Relaxed structures: Fm-3m ScAs(100) on Fm-3m CoSi2(111)

5 cells of ScAs(100) on 6 of CoSi2(111), with [011] along [10-1]; the film is strained by +0.8% and −3.0% in the plane and +0.6% along its normal. The learned potential PET-MAD placed the film on the substrate, for up to three pairs of terminations. DFT then relaxed up to 6 Å on each side of the interface, with the rest of the substrate held and the rest of the film rigid, and the same atoms of each slab alone.

The interface (25 As, 24 Co, 25 Sc and 48 Si atoms), relaxed in r2SCAN+rVV10:
122
Lattice="3.7533 0 0 0 19.5026 0 0 0 38.4" pbc="T T F"
Si 3.748 2.168 7.337
Si 1.871 5.418 7.337
Si 3.748 8.669 7.337
Si 1.871 11.919 7.337
Si 3.748 15.17 7.337
Si 1.871 18.42 7.337
Co 3.749 -0.002 7.954
Co 1.873 3.248 7.954
Co 3.749 6.499 7.954
Co 1.873 9.749 7.954
Co 3.749 13 7.954
Co 1.873 16.25 7.954
Si 1.873 1.083 8.731
Si 3.749 4.333 8.731
Si 1.873 7.584 8.731
Si 3.749 10.834 8.731
Si 1.873 14.085 8.731
Si 3.749 17.335 8.731
Si 3.75 0.002 10.255
Si 1.874 3.252 10.255
Si 3.75 6.502 10.255
Si 1.874 9.753 10.255
Si 3.75 13.003 10.255
Si 1.874 16.254 10.255
Co 1.87 1.084 11.027
Co 3.747 4.334 11.027
Co 1.87 7.585 11.027
Co 3.747 10.835 11.027
Co 1.87 14.085 11.027
Co 3.747 17.336 11.027
Si 3.75 2.168 11.794
Si 1.873 5.418 11.794
Si 3.75 8.669 11.794
Si 1.873 11.919 11.794
Si 3.75 15.17 11.794
Si 1.873 18.42 11.794
Si 1.871 1.122 13.325
Si 3.748 4.381 13.313
Si 1.873 7.657 13.332
Si 3.748 10.861 13.315
Si 1.871 14.101 13.34
Si 3.747 17.352 13.33
Co 3.748 2.225 14.086
Co 1.871 5.47 14.068
Co 1.871 11.91 14.094
Co 3.747 15.194 14.109
Co 1.87 18.446 14.078
Co 3.749 8.736 14.169
Si 3.746 0.041 14.803
Si 1.871 3.291 14.835
Si 3.748 6.55 14.799
Si 3.747 13.023 14.829
Si 1.873 9.781 14.939
Si 1.871 16.278 14.863
Si 3.746 2.208 16.332
Si 1.87 5.484 16.296
Si 1.866 18.472 16.338
Si 3.75 8.728 16.439
Si 1.868 11.92 16.351
Si 3.745 15.17 16.393
Co 3.741 0.1 17.095
Co 3.746 6.556 17.099
Co 3.743 12.987 17.122
Co 1.87 3.318 17.2
Co 1.868 16.283 17.18
Si 3.747 4.407 17.489
Co 1.878 9.733 17.459
Si 3.744 17.474 17.673
Si 1.865 1.089 17.768
Si 1.869 7.518 17.8
Si 3.753 10.94 17.813
Si 1.867 14.062 17.78
As 1.854 2.678 19.755
Sc 3.73 8.552 19.818
As 1.844 10.626 19.766
Sc 3.728 12.704 20.041
Sc 3.732 0.637 20.056
Sc 3.728 4.656 20.126
As 1.852 6.61 20.083
As 1.852 14.574 20.131
Sc 3.729 16.471 20.231
As 1.853 18.31 20.196
As 3.726 8.607 22.68
As 3.727 12.458 22.749
As 3.728 0.813 22.784
Sc 1.851 2.722 22.808
As 3.727 4.688 22.783
Sc 1.85 6.67 22.824
Sc 1.849 10.518 22.796
Sc 1.851 14.426 22.871
As 3.728 16.375 22.872
Sc 1.851 18.35 22.864
Sc 3.727 0.784 25.54
As 1.851 2.734 25.54
Sc 3.727 4.685 25.54
As 1.851 6.635 25.54
Sc 3.727 8.585 25.54
As 1.851 10.535 25.54
Sc 3.727 12.486 25.54
As 1.851 14.436 25.54
Sc 3.727 16.386 25.54
As 1.851 18.337 25.54
As 3.727 0.785 28.268
Sc 1.853 2.737 28.289
As 3.727 4.686 28.268
Sc 1.853 6.638 28.289
As 3.727 8.586 28.268
Sc 1.853 10.539 28.289
As 3.727 12.487 28.268
Sc 1.853 14.439 28.289
As 3.727 16.387 28.268
Sc 1.853 18.34 28.289
Sc 3.726 0.789 30.92
Sc 3.726 4.69 30.92
Sc 3.726 8.59 30.92
Sc 3.726 12.491 30.92
Sc 3.726 16.391 30.92
As 1.853 2.737 31.11
As 1.853 6.637 31.11
As 1.853 10.538 31.11
As 1.853 14.438 31.11
As 1.853 18.339 31.11

The strained slab of Fm-3m ScAs(100) alone (25 As and 25 Sc atoms), relaxed in r2SCAN+rVV10:
50
Lattice="3.7533 0 0 0 19.5026 0 0 0 25.6" pbc="T T F"
As 1.841 2.725 7.227
As 1.841 6.625 7.227
As 1.841 10.526 7.227
As 1.841 14.426 7.227
As 1.841 18.327 7.227
Sc 3.717 0.774 7.421
Sc 3.717 4.675 7.421
Sc 3.717 8.575 7.421
Sc 3.717 12.476 7.421
Sc 3.717 16.376 7.421
Sc 1.841 2.724 10.034
Sc 1.841 6.624 10.034
Sc 1.841 10.525 10.034
Sc 1.841 14.425 10.034
Sc 1.841 18.326 10.034
As 3.717 0.773 10.078
As 3.717 4.674 10.078
As 3.717 8.574 10.078
As 3.717 12.475 10.078
As 3.717 16.375 10.078
Sc 3.718 0.772 12.798
As 1.841 2.723 12.798
Sc 3.718 4.673 12.798
As 1.841 6.623 12.798
Sc 3.718 8.573 12.798
As 1.841 10.524 12.798
Sc 3.718 12.474 12.798
As 1.841 14.424 12.798
Sc 3.718 16.374 12.798
As 1.841 18.325 12.798
As 3.717 0.774 15.527
Sc 1.844 2.726 15.548
As 3.717 4.674 15.527
Sc 1.844 6.626 15.548
As 3.717 8.575 15.527
Sc 1.844 10.527 15.548
As 3.717 12.475 15.527
Sc 1.844 14.427 15.548
As 3.717 16.376 15.527
Sc 1.844 18.328 15.548
Sc 3.717 0.777 18.178
Sc 3.717 4.678 18.178
Sc 3.717 8.578 18.178
Sc 3.717 12.479 18.178
Sc 3.717 16.379 18.178
As 1.843 2.725 18.369
As 1.843 6.625 18.369
As 1.843 10.526 18.369
As 1.843 14.426 18.369
As 1.843 18.327 18.369
